Relaxed surfaces of La4Cr4O11 (Pm)

Miller indices refer to the conventional cell with roughly a = 5.5 Å, b = 7.8 Å, c = 5.5 Å, beta = 90.0°. A slab's termination, or an adsorbate's site, needn't be the most stable one. Unless it was free, the lattice is the bulk crystal's, which may come from another functional.

A (010) slab (16 Cr, 16 La and 44 O atoms), relaxed in r2SCAN+U:
76
Lattice="5.5222 0 0 0.0106 11.0392 0 0 0 31.098" pbc="T T F"
O 2.541 5.986 7.689
La 0.124 5.507 8.12
La 2.771 8.264 8.129
O 4.252 4.186 9.351
O 4.101 9.621 9.432
O 1.334 4.135 9.457
O 1.472 9.568 9.481
Cr 2.773 5.443 9.613
Cr 2.741 0.061 9.672
O 4.146 6.901 9.739
Cr 5.522 8.348 9.699
Cr 5.498 2.732 9.863
O 1.344 6.862 9.884
O 1.313 1.374 10.172
O 4.113 1.437 10.15
La 2.693 2.712 11.632
O 2.887 5.179 11.615
La 5.444 11.036 11.598
O 5.523 3.231 11.661
La 5.423 5.579 11.719
La 2.673 8.304 11.735
O 0.014 8.608 11.65
O 2.864 10.585 11.796
O 1.232 1.203 13.384
O 4.008 1.522 13.431
O 1.243 6.734 13.356
O 4.013 7.039 13.396
Cr 2.783 5.514 13.61
Cr 0.023 2.743 13.661
Cr 0.018 8.265 13.683
Cr 2.791 11.025 13.666
O 1.547 3.992 13.889
O 4.323 4.297 13.927
O 1.551 9.48 13.952
O 4.305 9.766 14.019
La 2.906 2.797 15.501
O 2.687 5.911 15.508
La 0.171 11.003 15.533
O 2.682 0.392 15.589
La 0.166 5.484 15.565
La 2.912 8.316 15.596
O 1.545 3.96 17.145
O 4.3 4.246 17.077
O 1.552 9.512 17.208
O 4.328 9.817 17.17
Cr 0.013 2.745 17.414
Cr 2.786 5.505 17.431
Cr 0.028 8.263 17.436
Cr 2.789 11.034 17.487
O 1.238 1.215 17.741
O 4.008 1.519 17.701
O 1.237 6.723 17.713
O 4.014 7.041 17.666
O 2.859 5.065 19.301
La 5.418 0.06 19.378
La 2.668 2.785 19.362
O 0.009 3.088 19.446
O 5.529 8.75 19.436
La 5.439 5.516 19.5
La 2.698 8.232 19.466
O 2.893 10.699 19.482
O 1.319 6.893 20.925
O 4.119 6.956 20.947
O 1.339 1.342 21.212
Cr 5.504 8.251 21.233
O 4.141 1.381 21.358
Cr 5.516 2.829 21.398
Cr 2.746 5.58 21.425
Cr 2.779 10.963 21.484
O 1.466 4.048 21.615
O 1.339 9.654 21.639
O 4.096 4.102 21.665
O 4.257 9.706 21.746
La 2.765 2.745 22.968
La 0.129 11.026 22.977
O 2.535 0.466 23.408

A (100) slab (16 Cr, 16 La and 44 O atoms), relaxed in r2SCAN+U with the first 30 atoms held:
76
Lattice="7.729 0 0 0 11.0392 0 0 0 26.6843" pbc="T T F"
O 3.865 3.171 11.707
La 0 5.485 11.654
O 3.865 8.691 11.707
La 0 11.004 11.654
Cr 1.879 2.754 11.804
Cr 5.85 2.754 11.804
Cr 1.879 8.274 11.804
Cr 5.85 8.274 11.804
La 3.865 0.013 11.94
La 3.865 5.533 11.94
O 1.6 4.284 13.034
O 6.129 4.284 13.034
O 1.6 9.804 13.034
O 6.129 9.804 13.034
O 2.165 1.528 13.342
O 5.564 1.528 13.342
O 2.165 7.047 13.342
O 5.564 7.047 13.342
La 0 2.799 14.427
La 0 8.319 14.427
O 3.865 5.128 14.502
O 3.865 10.647 14.502
O 0 0.396 14.628
Cr 1.909 5.512 14.564
Cr 5.82 5.512 14.564
O 0 5.916 14.628
Cr 1.909 11.032 14.564
Cr 5.82 11.032 14.564
La 3.865 2.719 14.724
La 3.865 8.238 14.724
O 2.131 1.816 8.038
O 2.131 7.335 8.038
Cr 1.948 0.006 8.916
La 0.194 2.645 8.879
Cr 1.948 5.525 8.916
La 0.194 8.165 8.879
O 7.685 0.308 8.982
O 3.899 5.084 9.023
O 7.685 5.827 8.982
O 3.899 10.604 9.023
Cr 5.766 0.028 9.129
Cr 5.766 5.548 9.129
La 3.781 2.713 9.307
La 3.781 8.232 9.307
O 6.195 3.843 10.176
O 1.634 3.913 10.178
O 1.634 9.433 10.178
O 6.195 9.363 10.176
O 5.577 1.2 10.615
O 5.577 6.72 10.615
O 2.102 1.181 10.72
O 2.102 6.7 10.72
O 1.693 3.923 15.698
O 6.037 3.924 15.698
O 1.693 9.443 15.698
O 6.037 9.444 15.698
O 2.174 1.224 16.161
O 5.555 1.225 16.156
O 2.174 6.744 16.161
O 5.555 6.744 16.156
La 0.001 0.022 17.218
La 0.001 5.541 17.218
Cr 1.887 2.948 17.284
Cr 5.843 2.949 17.284
O 3.865 3.025 17.263
Cr 1.887 8.467 17.284
O 3.865 8.545 17.263
Cr 5.843 8.468 17.284
O 0 2.48 17.417
La 3.864 5.434 17.436
O 0 7.999 17.417
La 3.864 10.954 17.436
O 1.841 4.571 18.285
O 5.89 4.571 18.284
O 1.841 10.091 18.285
O 5.89 10.091 18.284
